Relaxed crystal structures

Ba2Pd2Pb (P4/mbm), relaxed in r2SCAN:
{"group": "P4/mbm", "cell": {"a": 8.04, "c": 4.473}, "sites": [["Ba", "4h", 0.1782, 0.6782, 0.5], ["Pd", "4g", 0.3758, 0.8758, 0], ["Pb", "2a", 0, 0, 0]]}

PdTlPb2 (Cmce), relaxed in r2SCAN:
{"group": "Cmce", "cell": {"a": 18.456, "b": 6.631, "c": 6.7}, "sites": [["Pd", "8d", 0.0816, 0, 0], ["Tl", "8f", 0, 0.1635, 0.3336], ["Pb", "16g", 0.1672, 0.3188, 0.174]]}

PdTl2Pb2 (P4/mnc), relaxed in r2SCAN:
{"group": "P4/mnc", "cell": {"a": 6.651, "c": 12.144}, "sites": [["Pd", "4e", 0, 0, 0.1204], ["Tl", "8h", 0.1871, 0.3386, 0], ["Pb", "8g", 0.175, 0.675, 0.25]]}

PdPbBi2 (Cmce), relaxed in r2SCAN:
{"group": "Cmce", "cell": {"a": 18.17, "b": 6.865, "c": 6.855}, "sites": [["Pd", "8d", 0.0897, 0, 0], ["Pb", "8f", 0, 0.1674, 0.3319], ["Bi", "16g", 0.1651, 0.3347, 0.1685]]}

PdPb2Bi (Cmce), no spin, relaxed in r2SCAN:
{"group": "Cmce", "cell": {"a": 18.447, "b": 6.782, "c": 6.82}, "sites": [["Pd", "8d", 0.082, 0, 0], ["Bi", "8f", 0, 0.1646, 0.3345], ["Pb", "16g", 0.1664, 0.3183, 0.1725]]}

PdTl2Pb (Cmce), relaxed in r2SCAN:
{"group": "Cmce", "cell": {"a": 18.517, "b": 6.637, "c": 6.722}, "sites": [["Pd", "8d", 0.0812, 0, 0], ["Pb", "8f", 0, 0.1646, 0.3337], ["Tl", "16g", 0.168, 0.3199, 0.1751]]}

PdTlPb (Cmce), relaxed in r2SCAN:
{"group": "Cmce", "cell": {"a": 13.053, "b": 6.656, "c": 6.637}, "sites": [["Pd", "8d", 0.1156, 0, 0], ["Tl", "8f", 0, 0.1695, 0.3308], ["Pb", "8e", 0.25, 0.2616, 0.25]]}

PdHgPb (I4/mmm), relaxed in r2SCAN:
{"group": "I4/mmm", "cell": {"a": 4.71, "c": 12.899}, "sites": [["Pd", "4e", 0, 0, 0.1195], ["Hg", "4c", 0, 0.5, 0], ["Pb", "4d", 0, 0.5, 0.25]]}

PdPbSn (Cmce), no spin, relaxed in r2SCAN:
{"group": "Cmce", "cell": {"a": 12.749, "b": 6.615, "c": 6.603}, "sites": [["Pd", "8d", 0.108, 0, 0], ["Sn", "8f", 0, 0.1554, 0.3416], ["Pb", "8e", 0.25, 0.2549, 0.25]]}

Pd3Hg3Pb4 (Im-3m), relaxed in r2SCAN:
{"group": "Im-3m", "cell": {"a": 9.798}, "sites": [["Pd", "12e", 0.3497, 0, 0], ["Hg", "12d", 0.25, 0, 0.5], ["Pb", "16f", 0.162, 0.162, 0.162]]}

PdHg2Pb2 (P4/mnc), no spin, relaxed in r2SCAN:
{"group": "P4/mnc", "cell": {"a": 6.563, "c": 11.865}, "sites": [["Pd", "4e", 0, 0, 0.1287], ["Pb", "8h", 0.1874, 0.3183, 0], ["Hg", "8g", 0.1667, 0.6667, 0.25]]}

PdHg2Pb2 (P4/mnc), relaxed in r2SCAN:
{"group": "P4/mnc", "cell": {"a": 6.729, "c": 11.13}, "sites": [["Pd", "4e", 0, 0, 0.1276], ["Hg", "8h", 0.1736, 0.3503, 0], ["Pb", "8g", 0.1739, 0.6739, 0.25]]}

Y2Pd2Pb (P4/mbm), relaxed in r2SCAN:
{"group": "P4/mbm", "cell": {"a": 7.81, "c": 3.677}, "sites": [["Y", "4h", 0.1741, 0.6741, 0.5], ["Pd", "4g", 0.3752, 0.8752, 0], ["Pb", "2a", 0, 0, 0]]}
